Relaxed structures from a DFT study of Bi on W's site at the 1/2⟨111⟩ edge dislocation in W (Im-3m)

They can include metastable forms and reference structures, such as a clean host or a free molecule. Learned potentials proposed many of the starting structures, and made any amorphous part.

The defect in the dipole's cell (BiW608), relaxed in PBEsol with the first 430 atoms held:
609
Lattice="39.8148 0 0 0.4843 31.2347 -2.5757 0 0 7.7272" pbc="T T T"
W 0.711 15.689 -1.291
W 3.355 15.82 -1.294
W 16.659 15.759 -1.286
W 6.01 15.929 -1.294
W 14.012 15.882 -1.284
W 8.679 15.984 -1.291
W 11.351 15.967 -1.287
W 27.293 19.743 -1.307
W 29.903 19.706 -1.28
W 32.508 19.807 -1.268
W 24.691 19.888 -1.308
W 22.074 20.048 -1.298
W 35.114 19.969 -1.275
W 37.748 20.111 -1.284
W 0.592 20.234 -1.29
W 19.429 20.182 -1.291
W 3.272 20.339 -1.292
W 16.762 20.297 -1.286
W 5.967 20.417 -1.292
W 11.377 20.444 -1.288
W 14.076 20.389 -1.286
W 8.672 20.455 -1.29
W 28.317 24.322 -1.302
W 25.301 24.433 -1.316
W 34.634 24.493 -1.264
W 22.467 24.559 -1.307
W 37.432 24.606 -1.277
W 0.388 24.712 -1.285
W 19.688 24.675 -1.297
W 3.152 24.807 -1.289
W 16.925 24.777 -1.291
W 5.909 24.88 -1.291
W 8.663 24.918 -1.29
W 11.415 24.911 -1.289
W 14.168 24.861 -1.289
W 28.538 28.661 -1.29
W 31.413 28.692 -1.287
W 25.661 28.755 -1.287
W 34.294 28.822 -1.287
W 22.781 28.905 -1.29
W 19.92 29.047 -1.291
W 37.164 28.962 -1.287
W 40.011 29.091 -1.287
W 3.028 29.21 -1.289
W 17.08 29.177 -1.29
W 5.849 29.31 -1.29
W 14.257 29.289 -1.29
W 8.653 29.368 -1.291
W 11.45 29.361 -1.29
W 31.744 24.36 -1.244
W 5.374 9.097 -0.057
W 7.901 9.272 -0.063
W 26.541 22.045 -0.076
W 0.574 0.068 -0.001
W 17.627 0.074 -0.002
W 3.426 0.197 -0.001
W 14.772 0.211 -0.003
W 6.273 0.311 -0.003
W 11.928 0.324 0
W 9.102 0.365 -0.002
W 37.372 4.295 -0.003
W 0.37 4.408 -0.006
W 3.21 4.536 -0.01
W 14.991 4.553 0.006
W 6.105 4.687 -0.01
W 12.079 4.715 -0.001
W 9.093 4.819 0
W 37.193 8.722 -0.002
W 39.901 8.827 -0.008
W 2.76 8.949 -0.023
W 10.375 9.293 0.041
W 37.052 13.234 0.002
W 39.701 13.363 0
W 2.523 13.502 -0.004
W 5.157 13.643 -0.005
W 7.801 13.742 -0.004
W 13.098 13.666 0.002
W 10.452 13.753 0
W 31.679 17.526 0.002
W 34.318 17.644 0.003
W 36.952 17.787 0.001
W 18.472 17.949 0.001
W 39.592 17.923 -0.003
W 2.43 18.047 -0.005
W 5.097 18.148 -0.005
W 15.82 18.071 0.002
W 7.779 18.21 -0.003
W 10.468 18.217 0
W 13.151 18.166 0.002
W 29.042 21.943 -0.008
W 23.981 22.227 -0.038
W 34.084 22.199 0.041
W 36.724 22.337 0.015
W 21.334 22.366 -0.014
W 18.644 22.481 -0.005
W 39.41 22.452 0.003
W 2.308 22.552 -0.002
W 5.031 22.632 -0.004
W 15.933 22.578 -0.001
W 7.758 22.681 -0.003
W 10.486 22.687 -0.001
W 13.212 22.651 0
W 27.516 26.477 0.012
W 30.499 26.459 -0.01
W 24.566 26.638 -0.007
W 33.462 26.607 0.008
W 21.699 26.785 -0.009
W 36.336 26.751 0.008
W 18.875 26.91 -0.005
W 39.164 26.873 0.003
W 2.158 26.983 0
W 16.072 27.02 -0.002
W 4.952 27.076 -0.002
W 7.733 27.134 -0.003
W 10.508 27.145 -0.002
W 13.285 27.104 -0.001
W 33.269 30.965 0
W 36.119 31.087 -0.002
W 38.972 31.217 -0.001
W 12.895 9.13 0.063
W 31.534 22.019 0.076
W 7.845 6.914 1.249
W 36.509 2.071 1.286
W 39.346 2.193 1.285
W 2.385 2.325 1.284
W 13.895 2.44 1.286
W 5.261 2.468 1.286
W 8.141 2.579 1.282
W 11.014 2.568 1.288
W 36.365 6.465 1.286
W 39.13 6.564 1.281
W 2.091 6.674 1.271
W 4.908 6.789 1.259
W 14.248 6.765 1.31
W 11.331 6.902 1.325
W 36.219 10.936 1.29
W 38.894 11.047 1.287
W 1.731 11.175 1.279
W 4.355 11.326 1.27
W 14.775 11.3 1.302
W 6.958 11.479 1.267
W 9.565 11.543 1.288
W 12.173 11.461 1.306
W 36.124 15.464 1.291
W 38.766 15.598 1.287
W 1.592 15.734 1.284
W 14.896 15.844 1.292
W 4.239 15.86 1.281
W 12.24 15.945 1.29
W 6.899 15.955 1.283
W 9.57 15.986 1.287
W 28.16 19.714 1.275
W 30.771 19.728 1.302
W 25.556 19.831 1.266
W 33.374 19.86 1.307
W 22.949 19.998 1.275
W 35.988 20.02 1.298
W 20.313 20.139 1.283
W 38.631 20.154 1.289
W 1.483 20.271 1.284
W 17.653 20.261 1.288
W 4.169 20.369 1.283
W 6.868 20.435 1.285
W 12.278 20.431 1.289
W 14.973 20.361 1.29
W 9.574 20.457 1.287
W 29.625 24.324 1.299
W 26.275 24.381 1.25
W 32.724 24.407 1.321
W 23.402 24.52 1.266
W 35.573 24.531 1.308
W 20.612 24.637 1.277
W 38.357 24.643 1.295
W 1.309 24.746 1.289
W 17.845 24.745 1.283
W 4.072 24.835 1.286
W 15.086 24.836 1.286
W 6.828 24.898 1.285
W 9.58 24.921 1.286
W 12.332 24.899 1.287
W 26.622 28.713 1.289
W 29.496 28.659 1.29
W 32.372 28.73 1.287
W 23.739 28.855 1.287
W 35.253 28.87 1.289
W 20.871 29.001 1.285
W 38.115 29.006 1.289
W 1.141 29.131 1.288
W 18.025 29.135 1.285
W 3.97 29.246 1.286
W 6.786 29.336 1.285
W 12.383 29.343 1.285
W 15.196 29.255 1.286
W 9.586 29.374 1.285
W 3.644 8.994 2.544
W 6.228 9.16 2.504
W 8.746 9.3 2.54
W 27.375 21.99 2.507
W 24.843 22.174 2.525
W 18.579 0.028 2.575
W 1.525 0.112 2.575
W 4.377 0.238 2.574
W 15.724 0.166 2.573
W 7.218 0.338 2.571
W 12.874 0.291 2.574
W 10.042 0.362 2.574
W 35.505 4.226 2.575
W 38.308 4.331 2.572
W 1.313 4.449 2.568
W 4.167 4.583 2.566
W 7.089 4.737 2.574
W 13.058 4.661 2.581
W 10.076 4.81 2.566
W 38.098 8.755 2.572
W 0.982 8.865 2.564
W 13.754 9.07 2.625
W 11.222 9.255 2.642
W 37.936 13.276 2.577
W 0.766 13.408 2.574
W 3.401 13.55 2.571
W 13.976 13.623 2.578
W 6.037 13.683 2.571
W 11.336 13.732 2.577
W 8.685 13.758 2.573
W 32.56 17.559 2.578
W 35.196 17.692 2.578
W 37.831 17.834 2.575
W 19.353 17.905 2.576
W 0.66 17.966 2.572
W 16.705 18.033 2.577
W 3.317 18.084 2.57
W 14.043 18.138 2.578
W 5.99 18.174 2.571
W 8.675 18.219 2.573
W 11.364 18.205 2.576
W 29.852 21.943 2.608
W 32.369 22.081 2.645
W 34.953 22.248 2.605
W 22.222 22.323 2.556
W 19.544 22.444 2.569
W 37.614 22.377 2.585
W 0.498 22.487 2.577
W 16.838 22.548 2.574
W 3.215 22.581 2.572
W 14.12 22.63 2.576
W 5.939 22.653 2.572
W 8.667 22.688 2.573
W 11.395 22.68 2.575
W 28.518 26.434 2.583
W 31.505 26.505 2.575
W 25.536 26.583 2.568
W 22.649 26.739 2.566
W 34.427 26.659 2.583
W 37.282 26.793 2.581
W 19.814 26.871 2.57
W 40.102 26.911 2.577
W 3.09 27.016 2.574
W 17.005 26.986 2.572
W 5.88 27.1 2.573
W 8.658 27.144 2.573
W 11.433 27.137 2.574
W 14.212 27.08 2.574
W 34.218 31.004 2.575
W 37.07 31.13 2.574
W 3.022 6.712 3.841
W 5.87 6.835 3.829
W 5.223 11.382 3.842
W 7.826 11.514 3.846
W 26.424 19.783 3.842
W 23.821 19.945 3.847
W 27.263 24.342 3.824
W 24.346 24.479 3.839
W 21.538 24.598 3.849
W 34.625 1.996 3.863
W 37.454 2.111 3.861
W 0.48 2.236 3.86
W 3.342 2.372 3.86
W 14.856 2.39 3.862
W 6.223 2.512 3.862
W 11.973 2.532 3.86
W 9.099 2.584 3.859
W 37.286 6.497 3.86
W 0.238 6.599 3.854
W 8.96 6.919 3.85
W 12.319 6.864 3.899
W 37.113 10.971 3.865
W 39.78 11.088 3.86
W 2.609 11.222 3.852
W 13.041 11.413 3.883
W 10.437 11.53 3.874
W 34.358 15.382 3.868
W 37.005 15.508 3.865
W 39.646 15.643 3.862
W 2.473 15.778 3.858
W 15.778 15.802 3.867
W 5.124 15.897 3.857
W 13.127 15.916 3.867
W 7.788 15.974 3.86
W 10.46 15.981 3.864
W 29.031 19.7 3.86
W 31.639 19.763 3.882
W 34.242 19.916 3.879
W 21.195 20.095 3.856
W 36.866 20.067 3.87
W 18.542 20.222 3.863
W 39.518 20.195 3.863
W 2.377 20.306 3.859
W 15.868 20.331 3.865
W 5.068 20.395 3.859
W 7.77 20.447 3.861
W 13.178 20.412 3.865
W 10.476 20.453 3.863
W 30.748 24.329 3.899
W 33.686 24.453 3.89
W 36.505 24.568 3.879
W 18.767 24.71 3.857
W 39.28 24.678 3.868
W 2.231 24.778 3.863
W 16.005 24.808 3.861
W 4.99 24.859 3.861
W 7.746 24.911 3.861
W 10.498 24.919 3.862
W 13.25 24.882 3.862
W 27.58 28.676 3.862
W 30.454 28.664 3.868
W 24.7 28.804 3.863
W 33.333 28.774 3.864
W 36.209 28.917 3.865
W 21.824 28.954 3.861
W 39.063 29.049 3.864
W 18.971 29.092 3.86
W 2.086 29.171 3.863
W 16.137 29.217 3.861
W 4.91 29.28 3.861
W 13.319 29.319 3.861
W 7.72 29.356 3.861
W 10.518 29.371 3.861
W 16.676 0.12 5.149
W 5.325 0.277 5.149
W 13.822 0.253 5.149
W 8.161 0.356 5.148
W 36.438 4.259 5.149
W 39.246 4.369 5.146
W 2.259 4.491 5.142
W 5.133 4.634 5.141
W 11.078 4.768 5.137
W 39.001 8.79 5.146
W 1.873 8.905 5.135
W 4.513 9.043 5.108
W 7.064 9.223 5.073
W 1.645 13.455 5.149
W 4.278 13.598 5.146
W 6.918 13.717 5.147
W 38.711 17.879 5.149
W 1.544 18.008 5.147
W 4.206 18.118 5.146
W 6.884 18.195 5.147
W 28.222 21.951 5.107
W 25.703 22.115 5.086
W 23.107 22.277 5.124
W 20.442 22.406 5.141
W 17.742 22.515 5.148
W 4.122 22.608 5.147
W 6.848 22.669 5.148
W 29.501 26.424 5.149
W 23.604 26.691 5.143
W 20.755 26.829 5.144
W 17.939 26.949 5.147
W 6.806 27.119 5.148
W 9.583 27.148 5.149
W 15.141 27.052 5.149
W 39.438 0.025 5.15
W 2.475 0.155 5.151
W 10.984 0.347 5.151
W 14.028 4.606 5.156
W 8.095 4.783 5.159
W 12.057 9.2 5.225
W 9.556 9.3 5.156
W 36.167 13.195 5.154
W 38.819 13.319 5.152
W 14.854 13.577 5.154
W 12.218 13.703 5.154
W 9.568 13.762 5.15
W 33.439 17.599 5.154
W 36.074 17.739 5.153
W 17.589 17.992 5.153
W 14.932 18.106 5.154
W 9.572 18.221 5.15
W 12.259 18.189 5.153
W 30.696 21.97 5.212
W 33.223 22.145 5.207
W 35.836 22.293 5.172
W 38.511 22.415 5.157
W 1.403 22.52 5.151
W 15.027 22.606 5.151
W 9.577 22.69 5.15
W 12.304 22.668 5.151
W 26.515 26.529 5.15
W 32.489 26.555 5.159
W 35.384 26.706 5.16
W 38.225 26.834 5.155
W 1.223 26.947 5.152
W 4.022 27.047 5.15
W 12.358 27.123 5.15
W 32.322 30.931 5.152
W 35.168 31.045 5.15
W 38.021 31.173 5.15
W 35.567 2.032 6.438
W 38.399 2.151 6.436
W 1.431 2.28 6.436
W 15.814 2.339 6.439
W 4.301 2.42 6.437
W 12.933 2.49 6.436
W 7.182 2.55 6.436
W 10.057 2.582 6.439
W 38.208 6.53 6.435
W 1.163 6.636 6.426
W 3.961 6.749 6.413
W 6.849 6.882 6.393
W 38.005 11.008 6.439
W 0.849 11.131 6.433
W 3.483 11.273 6.424
W 6.089 11.435 6.417
W 8.694 11.537 6.429
W 35.241 15.422 6.443
W 37.886 15.553 6.44
W 13.293 6.811 6.466
W 10.273 6.922 6.451
W 13.906 11.357 6.457
W 11.304 11.501 6.455
W 19.296 15.624 -1.288
W 26.244 4.102 0.006
W 29.013 4.092 0.001
W 31.794 4.119 0.002
W 23.449 4.179 0.004
W 34.575 4.194 0
W 20.651 4.291 0.002
W 17.837 4.414 0.005
W 23.554 8.639 0.002
W 29.032 8.553 0.015
W 31.755 8.574 0.003
W 34.477 8.634 0.003
W 20.839 8.73 0.006
W 18.149 8.838 0.004
W 15.485 8.968 0.027
W 29.023 13.024 -0.001
W 23.66 13.149 -0.005
W 26.343 13.072 0.001
W 31.716 13.051 0.003
W 34.391 13.125 0.003
W 21.002 13.257 -0.004
W 18.36 13.386 -0.002
W 15.729 13.529 0.002
W 26.379 17.545 -0.005
W 29.029 17.483 -0.002
W 23.742 17.67 -0.005
W 21.109 17.816 -0.002
W 27.612 30.892 -0.002
W 30.438 30.882 0.002
W 24.773 30.986 0.002
W 21.917 31.121 0.001
W 26.328 8.572 0.063
W 25.276 1.92 1.289
W 28.084 1.861 1.285
W 30.878 1.884 1.287
W 22.451 2.016 1.292
W 33.687 1.961 1.288
W 19.62 2.151 1.29
W 16.768 2.289 1.288
W 25.347 6.344 1.289
W 28.118 6.311 1.288
W 30.859 6.329 1.29
W 22.573 6.424 1.289
W 33.61 6.382 1.289
W 19.821 6.531 1.292
W 17.054 6.645 1.3
W 25.418 10.847 1.283
W 28.136 10.802 1.286
W 30.834 10.799 1.289
W 33.532 10.849 1.291
W 22.713 10.927 1.284
W 20.046 11.025 1.286
W 17.397 11.151 1.292
W 25.47 15.332 1.282
W 28.14 15.272 1.282
W 30.81 15.272 1.288
W 33.475 15.347 1.292
W 22.814 15.451 1.284
W 20.175 15.579 1.287
W 17.537 15.715 1.289
W 24.442 8.615 2.512
W 24.377 4.146 2.571
W 27.168 4.093 2.574
W 29.943 4.093 2.577
W 32.719 4.141 2.577
W 21.591 4.257 2.577
W 18.776 4.37 2.578
W 15.944 4.505 2.583
W 27.216 8.562 2.571
W 29.945 8.556 2.572
W 32.662 8.59 2.582
W 21.747 8.697 2.561
W 35.385 8.662 2.576
W 19.044 8.801 2.579
W 16.372 8.922 2.592
W 27.236 13.05 2.57
W 29.925 13.028 2.576
W 24.548 13.123 2.565
W 32.61 13.07 2.578
W 21.891 13.213 2.571
W 35.281 13.159 2.579
W 19.24 13.343 2.573
W 16.606 13.48 2.577
W 27.262 17.514 2.571
W 29.914 17.489 2.576
W 24.621 17.625 2.572
W 21.988 17.767 2.573
W 25.721 30.948 2.576
W 28.555 30.877 2.575
W 31.378 30.902 2.579
W 22.869 31.075 2.578
W 20.015 31.215 2.575
W 26.296 6.271 3.828
W 26.341 10.882 3.825
W 26.213 1.893 3.864
W 29.012 1.865 3.862
W 31.813 1.904 3.863
W 23.396 1.981 3.866
W 20.565 2.106 3.866
W 17.722 2.242 3.865
W 29.032 6.314 3.862
W 31.775 6.343 3.866
W 23.496 6.391 3.857
W 34.529 6.407 3.864
W 20.732 6.49 3.861
W 17.979 6.608 3.873
W 15.188 6.723 3.883
W 29.035 10.793 3.861
W 31.734 10.81 3.866
W 23.609 10.903 3.851
W 34.431 10.876 3.866
W 20.929 10.995 3.855
W 18.277 11.105 3.867
W 15.645 11.248 3.874
W 26.357 15.305 3.858
W 29.028 15.26 3.86
W 31.7 15.29 3.865
W 23.698 15.408 3.858
W 21.054 15.535 3.861
W 18.417 15.669 3.864
W 22.512 4.21 5.149
W 22.576 8.67 5.141
W 25.444 13.099 5.146
W 22.767 13.191 5.144
W 20.12 13.299 5.148
W 28.145 17.493 5.148
W 25.499 17.581 5.146
W 22.865 17.719 5.148
W 26.667 30.915 5.149
W 25.312 4.118 5.152
W 28.1 4.081 5.155
W 30.868 4.104 5.153
W 33.647 4.166 5.152
W 19.715 4.33 5.153
W 16.893 4.458 5.158
Bi 25.386 8.586 5.151
W 28.199 8.554 5.16
W 30.852 8.562 5.157
W 33.577 8.611 5.153
W 36.289 8.691 5.152
W 19.938 8.764 5.15
W 17.251 8.878 5.164
W 14.615 9.018 5.187
W 28.136 13.042 5.152
W 30.821 13.036 5.153
W 33.501 13.095 5.154
W 17.483 13.433 5.151
W 30.796 17.501 5.153
W 20.232 17.861 5.151
W 29.495 30.875 5.152
W 23.821 31.029 5.153
W 20.964 31.166 5.151
W 24.338 1.948 6.441
W 27.148 1.874 6.439
W 29.948 1.87 6.439
W 32.749 1.931 6.44
W 21.513 2.064 6.443
W 18.672 2.195 6.442
W 27.198 6.311 6.448
W 29.951 6.314 6.447
W 32.693 6.363 6.44
W 35.448 6.434 6.439
W 21.656 6.46 6.443
W 18.901 6.568 6.445
W 27.23 10.815 6.444
W 29.938 10.798 6.445
W 32.634 10.825 6.441
W 35.327 10.905 6.442
W 21.82 10.956 6.437
W 19.16 11.064 6.438
W 16.519 11.198 6.448
W 27.248 15.284 6.435
W 29.921 15.262 6.438
W 32.588 15.315 6.443
W 24.583 15.368 6.434
W 21.936 15.489 6.437
W 24.398 6.311 6.477
W 16.124 6.684 6.456
W 24.494 10.926 6.468

The defect in the perfect supercell (BiW215), relaxed in PBEsol with the first 40 atoms held:
216
Lattice="21.8559 0 0 10.9279 20.0759 3.8636 0 0 7.7272" pbc="T T T"
W 13.66 0 0
W 14.571 0 2.576
W 14.571 8.923 2.576
W 9.107 13.384 2.576
W 11.839 13.384 2.576
W 14.571 13.384 2.576
W 17.303 13.384 2.576
W 13.66 2.231 3.864
W 13.66 6.692 3.864
W 13.66 11.153 3.864
W 21.856 15.615 3.864
W 24.588 15.615 3.864
W 27.32 15.615 3.864
W 12.749 0 5.152
W 12.749 8.923 5.152
W 10.017 13.384 5.152
W 12.749 13.384 5.152
W 15.481 13.384 5.152
W 18.213 13.384 5.152
W 23.677 17.845 5.152
W 26.409 17.845 5.152
W 11.839 11.153 6.439
W 14.571 11.153 6.439
W 20.035 15.615 6.439
W 22.767 15.615 6.439
W 25.499 15.615 6.439
W 28.231 15.615 6.439
W 13.66 8.923 7.727
W 10.928 13.384 7.727
W 13.66 13.384 7.727
W 16.392 13.384 7.727
W 24.588 17.845 7.727
W 12.749 11.153 9.015
W 15.481 11.153 9.015
W 20.945 15.615 9.015
W 23.677 15.615 9.015
W 26.409 15.615 9.015
W 29.141 15.615 9.015
W 22.767 17.845 10.303
W 25.499 17.845 10.303
W 10.931 -0.002 0.001
W 16.39 -0.001 0
W 1.795 2.156 1.328
W 4.567 2.212 1.298
W 7.303 2.219 1.296
W 10.022 2.231 1.288
W 12.752 2.229 1.289
W 15.478 2.23 1.288
W 18.209 2.229 1.288
W 20.934 2.225 1.29
W 4.566 6.711 1.295
W 7.302 6.701 1.295
W 10.023 6.691 1.287
W 12.752 6.694 1.289
W 15.478 6.694 1.288
W 20.931 6.699 1.289
W 23.649 6.762 1.323
W 11.841 -0.001 2.576
W 17.3 -0.002 2.577
W 3.68 4.46 2.642
W 6.387 4.462 2.591
W 9.115 4.461 2.579
W 11.842 4.461 2.577
W 14.569 4.461 2.577
W 17.298 4.461 2.571
W 20.019 4.462 2.58
W 22.751 4.462 2.581
W 6.375 8.925 2.576
W 9.111 8.926 2.577
W 11.84 8.923 2.576
W 17.299 8.925 2.576
W 20.03 8.928 2.574
W 22.761 8.936 2.576
W 25.505 8.94 2.581
W 22.766 13.388 2.576
W 28.232 13.386 2.575
W 2.732 2.215 3.867
W 5.482 2.217 3.865
W 8.204 2.228 3.866
W 10.932 2.23 3.865
W 16.389 2.231 3.864
W 19.117 2.229 3.864
W 21.839 2.217 3.866
W 5.482 6.706 3.863
W 8.203 6.694 3.865
W 10.932 6.692 3.865
W 16.388 6.692 3.863
W 19.116 6.695 3.862
W 21.838 6.706 3.863
W 24.589 6.708 3.863
W 8.198 11.156 3.863
W 10.93 11.154 3.864
W 16.389 11.155 3.863
W 19.122 11.157 3.864
W 21.851 11.165 3.866
W 24.587 11.158 3.863
W 27.324 11.164 3.86
W 10.928 15.612 3.865
W 13.66 15.611 3.864
W 16.393 15.611 3.864
W 19.124 15.614 3.865
W 30.052 15.614 3.863
W 13.66 20.055 3.866
W 16.402 20.061 3.869
W 19.13 20.072 3.865
W 30.048 20.073 3.864
W 32.773 20.061 3.863
W 4.569 4.462 5.148
W 7.302 4.461 5.149
W 18.206 4.462 5.149
W 20.934 4.462 5.138
W 23.641 4.463 5.087
W 18.209 8.928 5.15
W 23.67 8.941 5.144
W 26.415 8.936 5.149
W 10.021 -0.002 5.152
W 15.48 0 5.152
W 20.946 -0.002 5.153
W 10.023 4.462 5.157
W 12.752 4.462 5.152
W 15.478 4.462 5.151
W 7.29 8.927 5.152
W 10.02 8.924 5.151
W 15.48 8.923 5.152
W 20.946 8.925 5.15
W 7.287 13.387 5.152
W 20.944 13.386 5.151
W 23.679 13.39 5.152
W 26.41 13.388 5.15
W 10.016 17.841 5.155
W 12.749 17.839 5.154
W 15.484 17.837 5.152
W 18.218 17.842 5.152
W 20.948 17.844 5.152
W 29.139 17.843 5.152
W 3.672 2.161 6.406
W 6.391 2.224 6.439
W 9.114 2.228 6.441
W 11.843 2.229 6.44
W 14.569 2.229 6.439
W 17.297 2.232 6.441
W 20.018 2.222 6.434
W 22.755 2.212 6.434
W 6.387 6.698 6.439
W 9.112 6.694 6.441
W 11.842 6.693 6.44
W 14.568 6.694 6.439
W 17.298 6.692 6.44
W 20.018 6.705 6.432
W 22.753 6.712 6.43
W 25.526 6.767 6.401
W 6.376 11.158 6.436
W 9.109 11.155 6.439
W 17.301 11.155 6.439
W 20.03 11.157 6.44
W 22.764 11.162 6.44
W 25.499 11.16 6.438
W 9.105 15.612 6.439
W 11.838 15.611 6.441
W 14.569 15.609 6.439
W 17.304 15.613 6.44
W 11.834 20.063 6.443
W 14.578 20.059 6.448
W 17.303 20.074 6.442
W 20.039 20.072 6.442
W 30.959 20.072 6.439
Bi 2.732 4.462 7.728
W 5.555 4.458 7.739
W 8.21 4.461 7.733
W 10.939 4.461 7.728
W 13.66 4.461 7.728
W 16.381 4.462 7.727
W 19.111 4.462 7.723
W 21.766 4.465 7.716
W 5.475 8.938 7.73
W 8.2 8.926 7.728
W 10.93 8.924 7.728
W 16.389 8.924 7.727
W 19.119 8.927 7.727
W 21.846 8.938 7.722
W 24.588 8.944 7.726
W 8.197 13.385 7.728
W 19.124 13.385 7.726
W 21.855 13.388 7.727
W 24.588 13.389 7.727
W 27.321 13.387 7.726
W 10.925 17.835 7.731
W 13.661 17.841 7.729
W 16.397 17.834 7.725
W 19.127 17.842 7.728
W 21.859 17.844 7.728
W 27.318 17.845 7.727
W 30.05 17.843 7.729
W 18.207 6.695 9.014
W 7.289 11.157 9.014
W 10.02 11.154 9.015
W 18.21 11.156 9.015
W 20.944 11.158 9.016
W 23.677 11.161 9.015
W 26.411 11.161 9.014
W 10.016 15.613 9.016
W 12.75 15.61 9.017
W 15.482 15.611 9.016
W 18.215 15.612 9.017
W 12.744 20.059 9.011
W 15.487 20.063 9.016
W 18.219 20.07 9.017
W 29.138 20.073 9.015
W 20.033 13.388 10.302
W 25.498 13.389 10.302
W 11.837 17.838 10.305
W 14.572 17.838 10.304
W 17.305 17.841 10.302
W 20.038 17.843 10.303
W 28.229 17.845 10.303
W 30.959 17.842 10.305
